Relaxed structures: Fm-3m PbTe(111) on Cmc21 Cs2Se3(110)

6 cells of PbTe(111) on 2 of Cs2Se3(110), with [1-21] along [001]; the film is strained by +2.5% and +1.2% in the plane and −2.4% along its normal. The learned potential PET-MAD placed the film on the substrate, for up to three pairs of terminations. DFT then relaxed up to 6 Å on each side of the interface, with the rest of the substrate held and the rest of the film rigid, and the same atoms of each slab alone.

The interface (32 Cs, 36 Pb, 48 Se and 36 Te atoms), relaxed in r2SCAN+rVV10:
152
Lattice="0 8.1684 0 -13.9719 0 0 0 0 61.44" pbc="T T F"
Se -12.792 1.187 6.796
Se -5.806 1.187 6.796
Cs -9.259 0.166 6.861
Cs -2.274 0.166 6.861
Se -7.106 2.558 8.223
Se -0.12 2.558 8.223
Cs -12.949 6.276 8.883
Cs -5.963 6.276 8.883
Se -9.432 5.402 9.106
Se -2.446 5.402 9.106
Se -7.697 1.204 10.083
Se -0.711 1.204 10.083
Cs -11.13 2.294 10.123
Cs -4.144 2.294 10.123
Se -10.072 6.759 10.964
Se -3.087 6.759 10.964
Se -11.586 5.374 12.194
Se -4.601 5.374 12.194
Cs -8.075 4.11 12.343
Cs -1.089 4.11 12.343
Cs -13.651 0.026 13.319
Cs -6.665 0.026 13.319
Se -10.139 1.29 13.468
Se -3.153 1.29 13.468
Se -11.64 2.663 14.712
Se -4.654 2.663 14.712
Cs -10.542 6.387 15.473
Cs -3.555 6.387 15.473
Se -6.993 5.374 15.648
Se -0.007 5.374 15.648
Se -12.277 1.29 16.554
Se -5.29 1.29 16.554
Cs -8.728 2.303 16.729
Cs -1.742 2.303 16.729
Se -7.629 6.747 17.49
Se -0.643 6.747 17.49
Se -9.13 5.374 18.733
Se -2.144 5.374 18.733
Cs -12.604 4.11 18.882
Cs -5.618 4.11 18.882
Cs -11.194 0.026 19.859
Cs -4.208 0.026 19.859
Se -7.683 1.29 20.008
Se -0.697 1.29 20.008
Se -9.183 2.663 21.252
Se -2.197 2.663 21.252
Cs -8.085 6.387 22.012
Cs -1.099 6.387 22.012
Se -11.522 5.374 22.187
Se -4.536 5.374 22.187
Se -9.82 1.29 23.094
Se -2.834 1.29 23.094
Cs -13.257 2.303 23.269
Cs -6.271 2.303 23.269
Se -12.159 6.747 24.029
Se -5.173 6.747 24.029
Se -13.659 5.374 25.273
Se -6.673 5.374 25.273
Cs -10.148 4.11 25.422
Cs -3.162 4.11 25.422
Cs -8.738 0.026 26.399
Cs -1.752 0.026 26.399
Se -12.212 1.29 26.548
Se -5.226 1.29 26.548
Se -13.683 2.678 27.82
Se -6.708 2.712 27.756
Se -9.083 5.192 28.503
Cs -5.717 6.441 28.451
Cs -12.63 6.428 28.616
Se -2.172 5.266 28.754
Se -7.402 1.281 29.545
Se -0.375 1.364 29.701
Cs -10.85 2.323 30.004
Cs -3.962 2.33 30.081
Se -9.399 6.838 30.17
Se -2.746 6.972 30.289
Cs -7.598 4.076 31.749
Se -4.537 6.23 31.734
Se -10.785 5.822 31.857
Cs -0.544 4.444 32.036
Pb -7.16 0.06 32.974
Pb -11.98 0.046 33.158
Pb -2.711 0.078 33.29
Te -9.618 1.607 34.385
Te -5.027 1.703 34.467
Te -0.363 1.701 34.766
Te -7.244 5.899 34.836
Te -12.105 5.827 34.892
Te -2.58 5.844 34.968
Pb -9.631 7.183 36.44
Pb -4.985 7.191 36.538
Pb -11.952 2.973 36.601
Pb -0.342 7.197 36.608
Pb -2.572 3.021 36.662
Pb -7.316 3.07 36.656
Te -9.625 4.476 38.339
Te -7.328 0.454 38.405
Te -0.3 4.418 38.381
Te -5.03 4.477 38.356
Te -11.909 0.45 38.456
Te -2.686 0.459 38.489
Pb -9.636 1.779 40.241
Pb -4.979 1.779 40.241
Pb -0.321 1.779 40.241
Pb -11.964 5.863 40.241
Pb -7.307 5.863 40.241
Pb -2.65 5.863 40.241
Te -11.964 3.141 42.075
Te -7.307 3.141 42.075
Te -2.65 3.141 42.075
Te -9.636 7.225 42.075
Te -4.979 7.225 42.075
Te -0.321 7.225 42.075
Pb -11.964 0.418 43.91
Pb -7.307 0.418 43.91
Pb -2.65 0.418 43.91
Pb -9.636 4.502 43.91
Pb -4.979 4.502 43.91
Pb -0.321 4.502 43.91
Te -9.636 1.779 45.744
Te -4.979 1.779 45.744
Te -0.321 1.779 45.744
Te -11.964 5.863 45.744
Te -7.307 5.863 45.744
Te -2.65 5.863 45.744
Pb -11.964 3.141 47.578
Pb -7.307 3.141 47.578
Pb -2.65 3.141 47.578
Pb -9.636 7.225 47.578
Pb -4.979 7.225 47.578
Pb -0.321 7.225 47.578
Te -11.964 0.418 49.413
Te -7.307 0.418 49.413
Te -2.65 0.418 49.413
Te -9.636 4.502 49.413
Te -4.979 4.502 49.413
Te -0.321 4.502 49.413
Pb -9.628 1.846 51.11
Pb -4.971 1.846 51.11
Pb -0.313 1.846 51.11
Pb -11.964 5.955 51.418
Pb -7.307 5.955 51.418
Pb -2.65 5.955 51.418
Te -9.64 7.182 53.147
Te -4.982 7.182 53.147
Te -0.325 7.182 53.147
Te -11.957 3.229 53.161
Te -7.3 3.229 53.161
Te -2.642 3.229 53.161
Pb -9.625 4.62 54.617
Pb -4.967 4.62 54.617
Pb -0.31 4.62 54.617

The strained slab of Fm-3m PbTe(111) alone (36 Pb and 36 Te atoms), relaxed in r2SCAN+rVV10:
72
Lattice="0 8.1684 0 -13.9719 0 0 0 0 34.56" pbc="T T F"
Pb -11.991 0.319 6.672
Pb -7.334 0.319 6.672
Pb -2.677 0.319 6.672
Te -9.662 1.759 8.053
Te -5.005 1.759 8.053
Te -0.348 1.759 8.053
Te -11.99 5.909 8.105
Te -7.332 5.909 8.105
Te -2.675 5.909 8.105
Pb -9.661 7.182 9.808
Pb -5.004 7.182 9.808
Pb -0.346 7.182 9.808
Pb -11.99 3.124 10.086
Pb -7.333 3.124 10.086
Pb -2.676 3.124 10.086
Te -11.99 0.49 11.807
Te -7.333 0.49 11.807
Te -2.676 0.49 11.807
Te -9.662 4.51 11.762
Te -5.005 4.51 11.762
Te -0.347 4.51 11.762
Pb -9.662 1.826 13.621
Pb -5.004 1.826 13.621
Pb -0.347 1.826 13.621
Pb -11.99 5.91 13.621
Pb -7.333 5.91 13.621
Pb -2.676 5.91 13.621
Te -11.99 3.187 15.455
Te -7.333 3.187 15.455
Te -2.676 3.187 15.455
Te -9.662 7.271 15.455
Te -5.004 7.271 15.455
Te -0.347 7.271 15.455
Pb -11.99 0.464 17.29
Pb -7.333 0.464 17.29
Pb -2.676 0.464 17.29
Pb -9.662 4.548 17.29
Pb -5.004 4.548 17.29
Pb -0.347 4.548 17.29
Te -9.662 1.826 19.124
Te -5.004 1.826 19.124
Te -0.347 1.826 19.124
Te -11.99 5.91 19.124
Te -7.333 5.91 19.124
Te -2.676 5.91 19.124
Pb -11.99 3.187 20.958
Pb -7.333 3.187 20.958
Pb -2.676 3.187 20.958
Pb -9.662 7.271 20.958
Pb -5.004 7.271 20.958
Pb -0.347 7.271 20.958
Te -11.99 0.464 22.793
Te -7.333 0.464 22.793
Te -2.676 0.464 22.793
Te -9.662 4.548 22.793
Te -5.004 4.548 22.793
Te -0.347 4.548 22.793
Pb -9.654 1.892 24.49
Pb -4.997 1.892 24.49
Pb -0.339 1.892 24.49
Pb -11.99 6.002 24.798
Pb -7.333 6.002 24.798
Pb -2.675 6.002 24.798
Te -11.983 3.275 26.541
Te -7.326 3.275 26.541
Te -2.668 3.275 26.541
Te -9.666 7.228 26.527
Te -5.008 7.228 26.527
Te -0.351 7.228 26.527
Pb -9.651 4.666 27.997
Pb -4.993 4.666 27.997
Pb -0.336 4.666 27.997
